Relaxed structures from a DFT study of interstitial C at the Σ9 (221)[1-10] symmetric tilt grain boundary in fluorite CoSi2

They can include metastable forms and reference structures, such as a clean host or a free molecule. Learned potentials proposed many of the starting structures, and made any amorphous part.

A slab (84 Co and 168 Si atoms), relaxed in r2SCAN with the first 42 atoms held:
252
Lattice="11.276 0 0 0 11.276 0 0 0 37.57" pbc="T T F"
Si 0.838 6.887 16.794
Si 4.597 6.887 16.794
Si 8.356 6.887 16.794
Si 2.748 1.218 16.913
Si 6.507 1.218 16.913
Si 10.266 1.218 16.913
Co 0.875 2.453 17.428
Co 4.633 2.453 17.428
Co 8.392 2.453 17.428
Si 2.754 3.601 17.701
Si 6.513 3.601 17.701
Si 10.271 3.601 17.701
Si 0.875 9.292 17.97
Si 4.634 9.292 17.97
Si 8.392 9.292 17.97
Co 2.731 10.625 18.199
Co 6.49 10.625 18.199
Co 10.249 10.625 18.199
Si 0.838 0.519 18.541
Si 4.596 0.519 18.541
Si 8.355 0.519 18.541
Si 1.045 6.157 19.025
Si 4.804 6.157 19.025
Si 8.562 6.157 19.025
Co 2.91 4.987 19.367
Co 6.669 4.987 19.367
Co 10.427 4.987 19.367
Si 1.008 3.654 19.596
Si 4.766 3.654 19.596
Si 8.525 3.654 19.596
Si 2.888 9.239 19.865
Si 6.646 9.239 19.865
Si 10.405 9.239 19.865
Co 1.008 8.091 20.138
Co 4.767 8.091 20.138
Co 8.525 8.091 20.138
Si 2.893 6.856 20.653
Si 6.652 6.856 20.653
Si 10.41 6.856 20.653
Si 1.044 1.249 20.772
Si 4.803 1.249 20.772
Si 8.562 1.249 20.772
Si 2.747 5.016 6.492
Si 6.505 5.017 6.489
Si 10.265 5.017 6.489
Co 0.868 6.32 6.802
Co 4.625 6.32 6.802
Co 8.385 6.321 6.8
Si 2.747 7.512 7.316
Si 6.505 7.508 7.315
Si 10.265 7.508 7.315
Si 0.867 1.925 7.374
Si 4.626 1.925 7.374
Si 8.384 1.925 7.372
Co 2.746 3.142 7.703
Co 6.505 3.143 7.7
Co 10.263 3.143 7.7
Si 0.866 4.418 8.098
Si 4.625 4.418 8.098
Si 8.384 4.42 8.096
Si 2.746 10.037 8.153
Si 6.504 10.038 8.154
Si 10.263 10.038 8.154
Co 0.866 11.241 8.525
Co 4.624 11.24 8.525
Co 8.383 11.241 8.524
Si 2.745 1.243 8.993
Si 6.504 1.244 8.992
Si 10.263 1.244 8.992
Si 0.869 6.902 9.007
Si 4.626 6.902 9.007
Si 8.386 6.902 9.004
Co 2.747 8.141 9.489
Co 6.506 8.141 9.486
Co 10.265 8.141 9.486
Si 2.745 3.772 9.895
Si 6.504 3.772 9.893
Si 10.262 3.772 9.893
Si 0.867 9.392 9.897
Si 4.625 9.392 9.897
Si 8.384 9.392 9.897
Co 0.865 5.025 10.329
Co 4.624 5.025 10.329
Co 8.383 5.026 10.327
Si 0.863 0.615 10.739
Si 4.622 0.614 10.739
Si 8.381 0.615 10.739
Si 2.743 6.258 10.803
Si 6.502 6.258 10.802
Si 10.261 6.258 10.802
Co 2.742 1.874 11.198
Co 6.5 1.875 11.196
Co 10.259 1.875 11.196
Si 0.861 3.132 11.652
Si 4.62 3.132 11.652
Si 8.378 3.133 11.651
Si 2.74 8.766 11.698
Si 6.499 8.765 11.696
Si 10.258 8.765 11.696
Co 0.861 10.024 12.105
Co 4.621 10.024 12.105
Co 8.379 10.024 12.104
Si 2.741 11.273 12.518
Si 6.5 11.273 12.517
Si 10.258 11.273 12.517
Si 0.86 5.637 12.552
Si 4.619 5.637 12.552
Si 8.377 5.637 12.552
Co 2.739 6.883 13.026
Co 6.497 6.883 13.025
Co 10.256 6.883 13.024
Si 2.738 2.516 13.409
Si 6.497 2.516 13.409
Si 10.255 2.516 13.409
Si 0.857 8.151 13.439
Si 4.616 8.151 13.439
Si 8.375 8.152 13.439
Co 0.857 3.768 13.885
Co 4.615 3.769 13.885
Co 8.374 3.769 13.885
Si 0.859 10.635 14.315
Si 4.618 10.636 14.315
Si 8.376 10.636 14.315
Si 2.734 5.014 14.365
Si 6.493 5.014 14.364
Si 10.251 5.014 14.364
Co 2.738 0.625 14.717
Co 6.497 0.625 14.717
Co 10.255 0.625 14.717
Si 0.858 1.859 15.167
Si 4.617 1.859 15.167
Si 8.375 1.859 15.167
Si 2.727 7.502 15.214
Si 6.485 7.502 15.213
Si 10.244 7.502 15.213
Co 0.852 8.762 15.686
Co 4.61 8.762 15.686
Co 8.369 8.762 15.686
Si 2.732 10.014 16.049
Si 6.491 10.014 16.049
Si 10.25 10.014 16.049
Si 0.855 4.339 16.059
Si 4.613 4.339 16.059
Si 8.372 4.339 16.059
Co 2.722 5.629 16.667
Co 6.481 5.628 16.667
Co 10.239 5.628 16.666
Co 2.921 11.267 20.899
Co 6.68 11.267 20.899
Co 10.439 11.267 20.899
Si 2.91 4.377 21.517
Si 6.668 4.377 21.517
Si 10.427 4.377 21.517
Si 1.031 9.977 21.507
Si 4.79 9.977 21.507
Si 8.549 9.977 21.507
Co 1.033 3.124 21.88
Co 4.792 3.124 21.88
Co 8.55 3.124 21.88
Si 2.918 1.864 22.353
Si 6.677 1.864 22.353
Si 10.435 1.864 22.353
Si 1.027 7.497 22.399
Si 4.786 7.497 22.399
Si 8.544 7.497 22.399
Co 2.908 6.263 22.849
Co 6.666 6.263 22.849
Co 10.425 6.264 22.849
Si 2.914 10.653 23.202
Si 6.673 10.653 23.202
Si 10.431 10.653 23.202
Si 1.03 4.998 23.251
Si 4.788 4.998 23.251
Si 8.547 4.998 23.251
Co 1.036 9.408 23.681
Co 4.794 9.408 23.681
Co 8.553 9.408 23.681
Si 1.038 2.514 24.127
Si 4.797 2.514 24.127
Si 8.555 2.514 24.127
Si 2.915 8.155 24.157
Si 6.673 8.155 24.157
Si 10.432 8.155 24.157
Co 2.918 1.246 24.541
Co 6.676 1.246 24.541
Co 10.435 1.246 24.542
Si 1.038 0 25.014
Si 4.797 0 25.014
Si 8.556 0 25.014
Si 2.918 5.636 25.049
Si 6.676 5.636 25.049
Si 10.435 5.636 25.049
Co 1.039 4.387 25.462
Co 4.798 4.387 25.462
Co 8.557 4.387 25.462
Si 2.919 3.129 25.869
Si 6.678 3.129 25.869
Si 10.437 3.129 25.869
Si 1.04 8.771 25.915
Si 4.798 8.771 25.914
Si 8.557 8.771 25.915
Co 2.92 7.514 26.369
Co 6.679 7.514 26.369
Co 10.438 7.514 26.369
Si 2.922 0.622 26.764
Si 6.681 0.622 26.764
Si 10.439 0.622 26.764
Si 1.042 6.254 26.827
Si 4.8 6.254 26.827
Si 8.559 6.254 26.827
Co 1.044 10.664 27.238
Co 4.803 10.665 27.238
Co 8.561 10.664 27.238
Si 1.045 3.756 27.669
Si 4.803 3.756 27.669
Si 8.562 3.756 27.669
Si 2.924 9.411 27.674
Si 6.683 9.411 27.674
Si 10.441 9.411 27.674
Co 2.925 2.505 28.08
Co 6.684 2.505 28.08
Co 10.443 2.505 28.08
Si 1.047 1.266 28.56
Si 4.805 1.266 28.56
Si 8.564 1.266 28.56
Si 2.924 6.884 28.573
Si 6.682 6.884 28.573
Si 10.441 6.884 28.573
Co 1.044 5.605 29.041
Co 4.803 5.605 29.041
Co 8.562 5.605 29.041
Si 2.924 4.403 29.411
Si 6.683 4.403 29.411
Si 10.442 4.403 29.411
Si 1.045 10.058 29.469
Si 4.804 10.058 29.469
Si 8.562 10.058 29.469
Co 2.925 8.782 29.866
Co 6.683 8.782 29.866
Co 10.442 8.782 29.866
Si 1.046 7.565 30.194
Si 4.804 7.565 30.194
Si 8.563 7.565 30.194
Si 2.926 1.871 30.251
Si 6.684 1.872 30.251
Si 10.443 1.872 30.251
Co 1.046 0.685 30.764
Co 4.805 0.685 30.764
Co 8.563 0.685 30.764
Si 2.926 10.657 31.076
Si 6.684 10.657 31.076
Si 10.443 10.657 31.076
